Relaxed structures from a DFT study of W(NtBu)2(NMe2)2 adsorbed on bare TiN(100)

They can include metastable forms and reference structures, such as a clean host or a free molecule. Learned potentials proposed many of the starting structures, and made any amorphous part.

A slab (C12H30N84Ti80W), relaxed in vdW-DF2 with the first 80 atoms held:
207
Lattice="13.6898 0 0 0 13.6898 0 0 0 30.744" pbc="T T F"
N 0 0 5.124
N 6.845 0 5.124
Ti 4.792 0.685 5.124
Ti 11.637 0.685 5.124
N 2.738 1.369 5.124
N 9.583 1.369 5.124
Ti 0.685 2.054 5.124
Ti 7.529 2.054 5.124
N 5.476 2.738 5.124
N 12.321 2.738 5.124
Ti 3.423 3.423 5.124
Ti 10.268 3.423 5.124
N 1.369 4.107 5.124
N 8.214 4.107 5.124
Ti 6.16 4.792 5.124
Ti 13.006 4.792 5.124
N 4.107 5.476 5.124
N 10.952 5.476 5.124
Ti 2.054 6.16 5.124
Ti 8.898 6.16 5.124
N 0 6.845 5.124
N 6.845 6.845 5.124
Ti 4.792 7.529 5.124
Ti 11.637 7.529 5.124
N 2.738 8.214 5.124
N 9.583 8.214 5.124
Ti 0.685 8.898 5.124
Ti 7.529 8.898 5.124
N 5.476 9.583 5.124
N 12.321 9.583 5.124
Ti 3.423 10.268 5.124
Ti 10.268 10.268 5.124
N 1.369 10.952 5.124
N 8.214 10.952 5.124
Ti 6.16 11.637 5.124
Ti 13.006 11.637 5.124
N 4.107 12.321 5.124
N 10.952 12.321 5.124
Ti 2.054 13.006 5.124
Ti 8.898 13.006 5.124
Ti 0 0 7.288
Ti 6.845 0 7.288
N 4.792 0.685 7.288
N 11.637 0.685 7.288
Ti 2.738 1.369 7.288
Ti 9.583 1.369 7.288
N 0.685 2.054 7.288
N 7.529 2.054 7.288
Ti 5.476 2.738 7.288
Ti 12.321 2.738 7.288
N 3.423 3.423 7.288
N 10.268 3.423 7.288
Ti 1.369 4.107 7.288
Ti 8.214 4.107 7.288
N 6.16 4.792 7.288
N 13.006 4.792 7.288
Ti 4.107 5.476 7.288
Ti 10.952 5.476 7.288
N 2.054 6.16 7.288
N 8.898 6.16 7.288
Ti 0 6.845 7.288
Ti 6.845 6.845 7.288
N 4.792 7.529 7.288
N 11.637 7.529 7.288
Ti 2.738 8.214 7.288
Ti 9.583 8.214 7.288
N 0.685 8.898 7.288
N 7.529 8.898 7.288
Ti 5.476 9.583 7.288
Ti 12.321 9.583 7.288
N 3.423 10.268 7.288
N 10.268 10.268 7.288
Ti 1.369 10.952 7.288
Ti 8.214 10.952 7.288
N 6.16 11.637 7.288
N 13.006 11.637 7.288
Ti 4.107 12.321 7.288
Ti 10.952 12.321 7.288
N 2.054 13.006 7.288
N 8.898 13.006 7.288
Ti 0.681 2.057 9.438
Ti 13 4.797 9.44
Ti 2.049 6.165 9.444
Ti 8.899 6.161 9.445
Ti 4.791 7.525 9.438
Ti 11.64 7.537 9.443
Ti 0.685 8.9 9.448
Ti 7.53 8.901 9.438
Ti 3.418 10.263 9.445
Ti 10.265 10.27 9.45
Ti 13.015 11.632 9.443
Ti 2.061 13.004 9.444
N 6.846 0.003 9.505
N 13.687 0.001 9.477
Ti 4.838 0.708 9.477
Ti 11.612 0.69 9.455
N 2.742 1.367 9.476
N 9.574 1.371 9.497
N 5.484 2.735 9.496
N 12.319 2.74 9.47
Ti 3.445 3.415 9.456
Ti 10.243 3.393 9.463
N 1.372 4.108 9.476
N 8.209 4.089 9.519
Ti 6.163 4.751 9.462
N 4.107 5.476 9.47
N 10.949 5.474 9.478
N 0 6.847 9.478
N 6.845 6.84 9.476
N 2.738 8.214 9.477
N 9.583 8.215 9.477
N 5.477 9.59 9.474
N 12.321 9.585 9.479
N 1.371 10.953 9.477
N 8.216 10.961 9.474
Ti 6.173 11.675 9.471
N 4.111 12.328 9.475
N 10.947 12.321 9.477
Ti 8.874 13.05 9.478
Ti 7.519 2.022 9.658
Ti 13.682 0.001 11.507
Ti 2.706 1.353 11.502
Ti 12.35 2.762 11.502
Ti 1.378 4.112 11.507
Ti 4.1 5.51 11.502
Ti 10.966 5.489 11.507
Ti 0.001 6.844 11.516
Ti 6.838 6.864 11.506
Ti 2.735 8.219 11.515
Ti 9.583 8.209 11.514
Ti 5.472 9.571 11.498
Ti 12.322 9.579 11.517
Ti 8.222 10.933 11.506
Ti 1.366 10.957 11.516
Ti 4.094 12.311 11.505
Ti 10.966 12.293 11.503
N 4.76 0.679 11.634
N 11.665 0.681 11.642
N 3.397 3.438 11.641
N 10.289 3.444 11.609
Ti 8.234 4.174 11.578
N 6.155 4.821 11.609
N 6.148 11.603 11.61
N 8.92 12.982 11.636
Ti 9.677 1.354 11.683
N 0.687 2.057 11.654
Ti 5.39 2.779 11.682
N 13.009 4.798 11.656
N 2.051 6.169 11.655
N 8.9 6.164 11.674
N 4.789 7.535 11.657
N 11.641 7.531 11.655
N 0.685 8.9 11.655
N 7.528 8.9 11.652
N 3.42 10.268 11.654
N 10.272 10.264 11.658
N 13.007 11.633 11.657
N 2.049 13.005 11.656
Ti 6.843 13.674 11.788
N 7.529 2.053 11.864
H 7.288 10.989 13.844
N 9.668 1.468 13.935
N 5.458 2.861 13.933
H 4.869 11.805 13.854
N 6.862 0.041 14.021
H 4.228 1.141 14.128
W 7.46 1.852 14.121
H 9.632 13.044 14.133
H 11.566 2.427 14.171
H 10.175 3.532 14.17
H 4.504 4.762 14.166
H 6.28 4.821 14.169
H 11.219 0.093 14.438
H 3.393 2.679 14.431
C 10.519 2.554 14.495
C 5.42 4.24 14.492
C 10.135 0.205 14.581
C 4.33 2.124 14.576
C 7.422 11.417 14.839
C 5.033 12.215 14.852
H 8.472 11.656 14.995
C 6.511 12.663 15.031
H 4.339 13.035 15.027
H 10.517 2.526 15.589
H 5.401 4.217 15.586
H 7.141 10.643 15.56
H 4.802 11.419 15.566
H 9.938 0.207 15.661
H 4.488 2.008 15.657
N 7.648 2.427 15.823
H 9.261 4.535 16.439
H 7.579 5.082 16.44
C 6.678 13.141 16.494
H 6.031 0.301 16.702
H 7.708 13.433 16.694
C 8.318 4.494 16.987
C 7.839 3.022 17.144
H 6.411 12.328 17.174
H 9.869 2.228 17.46
H 5.727 3.569 17.452
C 8.899 2.221 17.957
C 6.508 2.998 17.953
H 8.468 4.952 17.969
H 8.587 1.184 18.087
H 6.154 1.975 18.089
H 9.021 2.668 18.947
H 6.669 3.437 18.942
